Relaxed structures: Fm-3m TiN(100) on Fm-3m NaF(100)

9 cells of TiN(100) on 8 of NaF(100), with [01-1] along [001]; the film is strained by +1.3% and +1.3% in the plane and −0.3% along its normal. The learned potential PET-MAD placed the film on the substrate, for up to three pairs of terminations. DFT then relaxed up to 6 Å on each side of the interface, with the rest of the substrate held and the rest of the film rigid, and the same atoms of each slab alone.

The interface (64 F, 54 N, 64 Na and 54 Ti atoms), relaxed in r2SCAN+rVV10:
236
Lattice="6.4288 6.4288 0 -6.4288 6.4288 0 0 0 43.2" pbc="T T F"
F -3.212 3.213 6.887
F 0.002 3.213 6.887
Na -1.607 4.819 6.923
Na 1.608 4.819 6.923
F -6.427 6.427 6.887
F -3.212 6.427 6.887
F 0.002 6.427 6.887
F 3.216 6.427 6.887
Na -4.821 8.033 6.923
Na -1.607 8.033 6.923
Na 1.608 8.033 6.923
Na 4.822 8.033 6.923
F -3.212 9.641 6.887
F 0.002 9.641 6.887
Na -1.607 11.248 6.923
Na 1.608 11.248 6.923
F -1.6 1.611 9.204
Na -3.209 3.217 9.198
Na 0.006 3.217 9.198
F -4.814 4.825 9.204
F -1.6 4.825 9.204
F 1.615 4.825 9.204
Na -6.423 6.432 9.198
Na -3.209 6.432 9.198
Na 0.006 6.432 9.198
Na 3.22 6.432 9.198
F -4.814 8.04 9.204
F -1.6 8.04 9.204
F 1.615 8.04 9.204
Na -3.209 9.646 9.198
Na 0.006 9.646 9.198
F -1.6 11.254 9.204
F 0 0 11.492
Na -1.607 1.607 11.492
Na 1.607 1.607 11.492
F -3.214 3.214 11.492
F 0 3.214 11.492
F 3.214 3.214 11.492
Na -4.822 4.822 11.492
Na -1.607 4.822 11.492
Na 1.607 4.822 11.492
Na 4.822 4.822 11.492
F -3.214 6.429 11.492
F 0 6.429 11.492
F 3.214 6.429 11.492
Na -1.607 8.036 11.492
Na 1.607 8.036 11.492
F 0 9.643 11.492
Na 0 0 13.765
F -1.607 1.607 13.765
F 1.607 1.607 13.765
Na -3.214 3.214 13.765
Na 0 3.214 13.765
Na 3.214 3.214 13.765
F -4.822 4.822 13.765
F -1.607 4.822 13.765
F 1.607 4.822 13.765
F 4.822 4.822 13.765
Na -3.214 6.429 13.765
Na 0 6.429 13.765
Na 3.214 6.429 13.765
F -1.607 8.036 13.765
F 1.607 8.036 13.765
Na 0 9.643 13.765
F 0 0 16.038
Na -1.607 1.607 16.038
Na 1.607 1.607 16.038
F -3.214 3.214 16.038
F 0 3.214 16.038
F 3.214 3.214 16.038
Na -4.822 4.822 16.038
Na -1.607 4.822 16.038
Na 1.607 4.822 16.038
Na 4.822 4.822 16.038
F -3.214 6.429 16.038
F 0 6.429 16.038
F 3.214 6.429 16.038
Na -1.607 8.036 16.038
Na 1.607 8.036 16.038
F 0 9.643 16.038
Na -0.001 0.001 18.319
F -1.607 1.614 18.33
F 1.606 1.614 18.33
Na -0.001 3.215 18.336
F -4.819 4.822 18.316
F -1.604 4.822 18.33
F 1.602 4.822 18.33
F 4.817 4.822 18.316
Na -3.217 6.43 18.327
Na -0.001 6.428 18.336
Na 3.216 6.43 18.327
F -1.607 8.03 18.33
F 1.606 8.03 18.33
Na -3.213 9.642 18.327
Na -0.001 9.642 18.319
Na 3.211 9.642 18.327
F -0.002 0.019 20.579
F -3.194 3.223 20.619
F 3.19 3.223 20.619
Na -1.631 4.822 20.611
Na 1.627 4.822 20.611
F -3.193 6.421 20.619
F 3.189 6.42 20.62
Na -4.824 8.024 20.625
Na -1.609 8.048 20.625
Na 1.605 8.048 20.625
Na 4.82 8.024 20.625
F -0.002 9.625 20.579
Na -1.591 11.251 20.603
Na 1.588 11.251 20.603
F -0.002 3.261 20.676
F -0.002 6.383 20.676
F -1.582 11.252 22.808
F 1.578 11.251 22.807
Na -0.002 0.016 22.927
Na -0.003 3.228 22.938
Na -3.219 6.436 22.923
Na -0.003 6.417 22.937
Na 3.214 6.436 22.923
F -4.823 8.021 22.879
F 4.818 8.021 22.878
F -1.611 8.053 22.879
F 1.606 8.053 22.879
Na -3.215 9.638 22.923
Na -0.003 9.629 22.927
Na 3.21 9.638 22.923
F -1.691 4.822 23.256
F 1.687 4.822 23.261
N -0.005 0.53 25.734
N -0.005 9.113 25.734
N -2.15 2.677 25.756
N 2.141 2.677 25.756
N -4.288 4.822 25.768
Ti -2.115 4.822 25.837
N -0.005 4.822 25.772
Ti 2.106 4.822 25.836
N 4.279 4.822 25.768
N -2.15 6.967 25.756
N 2.141 6.967 25.756
Ti -0.005 2.659 25.949
Ti -4.305 6.98 25.919
Ti -0.005 6.985 25.949
Ti 4.296 6.979 25.919
Ti -2.133 9.093 25.919
Ti 2.124 9.092 25.918
Ti -0.005 11.251 25.92
N -2.138 4.822 27.847
N 2.129 4.822 27.847
Ti -0.005 0.515 27.933
Ti -2.164 2.709 27.923
N -0.005 2.671 27.882
Ti 2.155 2.709 27.923
Ti -4.264 4.821 27.918
Ti -0.004 4.822 27.922
Ti 4.255 4.822 27.917
Ti -2.164 6.935 27.923
Ti 2.155 6.935 27.923
N -4.295 6.973 27.87
N -0.005 6.972 27.882
N 4.286 6.973 27.87
N -2.143 9.099 27.87
Ti -0.004 9.129 27.933
N 2.134 9.099 27.87
N -0.005 11.251 27.871
N -0.005 0.537 30.006
N -2.146 2.677 30.004
Ti -0.004 2.68 29.964
N 2.136 2.677 30.004
N -4.292 4.822 30.002
Ti -2.152 4.822 29.967
N -0.005 4.822 30.005
Ti 2.143 4.822 29.967
N 4.282 4.822 30.002
Ti -4.287 6.96 29.964
N -2.146 6.966 30.004
Ti -0.005 6.963 29.964
N 2.136 6.966 30.004
Ti 4.278 6.96 29.965
Ti -2.151 9.112 29.964
N -0.005 9.107 30.006
Ti 2.142 9.112 29.965
Ti -0.005 11.25 29.966
Ti -0.006 0.536 32.085
Ti -2.149 2.679 32.085
N -0.003 2.678 32.057
Ti 2.137 2.679 32.085
Ti -4.292 4.822 32.085
N -2.146 4.821 32.057
Ti -0.006 4.822 32.085
N 2.14 4.821 32.057
Ti 4.28 4.822 32.085
N -4.289 6.964 32.057
Ti -2.149 6.965 32.085
N -0.003 6.964 32.057
Ti 2.137 6.965 32.085
N 4.283 6.964 32.057
N -2.146 9.107 32.057
Ti -0.006 9.108 32.085
N 2.14 9.107 32.057
N -0.003 11.25 32.057
N -0.003 0.534 34.177
N -2.146 2.677 34.177
Ti -0.005 2.677 34.157
N 2.139 2.677 34.177
N -4.289 4.82 34.177
Ti -2.148 4.82 34.157
N -0.004 4.82 34.177
Ti 2.138 4.82 34.157
N 4.282 4.82 34.177
Ti -4.291 6.963 34.157
N -2.146 6.963 34.177
Ti -0.005 6.963 34.157
N 2.139 6.963 34.177
Ti 4.281 6.963 34.157
Ti -2.148 9.106 34.157
N -0.004 9.105 34.177
Ti 2.138 9.106 34.157
Ti -0.005 11.249 34.157
Ti -0.003 0.533 36.145
Ti -2.146 2.676 36.145
Ti 2.14 2.676 36.145
Ti -4.289 4.819 36.145
Ti -0.003 4.819 36.145
Ti 4.283 4.819 36.145
Ti -2.146 6.962 36.145
Ti 2.14 6.962 36.145
Ti -0.003 9.105 36.145
N -0.002 2.679 36.315
N -2.145 4.822 36.315
N 2.141 4.822 36.315
N -4.288 6.965 36.315
N -0.002 6.965 36.315
N 4.284 6.965 36.315
N -2.145 9.107 36.315
N 2.141 9.107 36.315
N -0.002 11.25 36.315

The strained slab of Fm-3m TiN(100) alone (54 N and 54 Ti atoms), relaxed in r2SCAN+rVV10:
108
Lattice="6.4288 6.4288 0 -6.4288 6.4288 0 0 0 24" pbc="T T F"
N -0.003 0.539 6.735
N -2.146 2.682 6.735
N 2.14 2.682 6.735
N -4.289 4.824 6.735
N -0.003 4.825 6.735
N 4.283 4.825 6.735
N -2.146 6.967 6.735
N 2.14 6.967 6.735
N -0.003 9.111 6.735
Ti -0.003 2.681 6.894
Ti -2.146 4.824 6.894
Ti 2.139 4.825 6.894
Ti -4.289 6.967 6.894
Ti -0.003 6.968 6.894
Ti 4.283 6.968 6.894
Ti -2.146 9.11 6.894
Ti 2.14 9.11 6.894
Ti -0.003 11.253 6.894
N -0.003 2.682 8.848
N -2.146 4.825 8.848
N 2.14 4.825 8.848
N -4.289 6.967 8.848
N -0.003 6.968 8.848
N 4.283 6.968 8.848
N -2.146 9.111 8.848
N 2.14 9.111 8.848
N -0.003 11.254 8.848
Ti -0.003 0.539 8.909
Ti -2.146 2.681 8.909
Ti 2.14 2.682 8.909
Ti -4.289 4.824 8.909
Ti -0.003 4.825 8.909
Ti 4.283 4.825 8.909
Ti -2.146 6.968 8.909
Ti 2.14 6.968 8.909
Ti -0.003 9.11 8.909
Ti -0.003 2.682 10.948
Ti -2.146 4.825 10.948
Ti 2.14 4.825 10.948
Ti -4.289 6.968 10.948
Ti -0.003 6.968 10.948
Ti 4.283 6.968 10.948
Ti -2.146 9.111 10.948
Ti 2.14 9.111 10.948
Ti -0.003 11.254 10.948
N -0.003 0.539 10.986
N -2.146 2.682 10.986
N 2.14 2.682 10.986
N -4.289 4.825 10.986
N -0.003 4.825 10.986
N 4.283 4.825 10.986
N -2.146 6.968 10.986
N 2.14 6.968 10.986
N -0.003 9.111 10.986
N -0.001 2.681 13.039
N -2.144 4.824 13.039
N 2.141 4.824 13.039
N -4.287 6.967 13.039
N -0.001 6.967 13.039
N 4.284 6.967 13.039
N -2.144 9.11 13.039
N 2.141 9.11 13.039
N -0.001 11.253 13.039
Ti -0.004 0.539 13.067
Ti -2.147 2.682 13.067
Ti 2.139 2.682 13.067
Ti -4.29 4.825 13.067
Ti -0.004 4.825 13.067
Ti 4.282 4.825 13.067
Ti -2.147 6.968 13.067
Ti 2.139 6.968 13.067
Ti -0.004 9.111 13.067
Ti -0.003 2.68 15.139
Ti -2.146 4.823 15.139
Ti 2.14 4.823 15.139
Ti -4.289 6.966 15.139
Ti -0.003 6.966 15.139
Ti 4.283 6.966 15.139
Ti -2.146 9.109 15.139
Ti 2.14 9.109 15.139
Ti -0.003 11.252 15.139
N -0.002 0.537 15.159
N -2.145 2.68 15.159
N 2.141 2.68 15.159
N -4.287 4.823 15.159
N -0.002 4.823 15.159
N 4.284 4.823 15.159
N -2.145 6.966 15.159
N 2.141 6.966 15.159
N -0.002 9.109 15.159
Ti -0.001 0.536 17.128
Ti -2.144 2.679 17.128
Ti 2.142 2.679 17.128
Ti -4.287 4.822 17.128
Ti -0.001 4.822 17.128
Ti 4.285 4.822 17.128
Ti -2.144 6.965 17.128
Ti 2.142 6.965 17.128
Ti -0.001 9.108 17.128
N 0 2.682 17.297
N -2.143 4.825 17.297
N 2.143 4.825 17.297
N -4.286 6.968 17.297
N 0 6.968 17.297
N 4.286 6.968 17.297
N -2.143 9.111 17.297
N 2.143 9.111 17.297
N 0 11.254 17.297
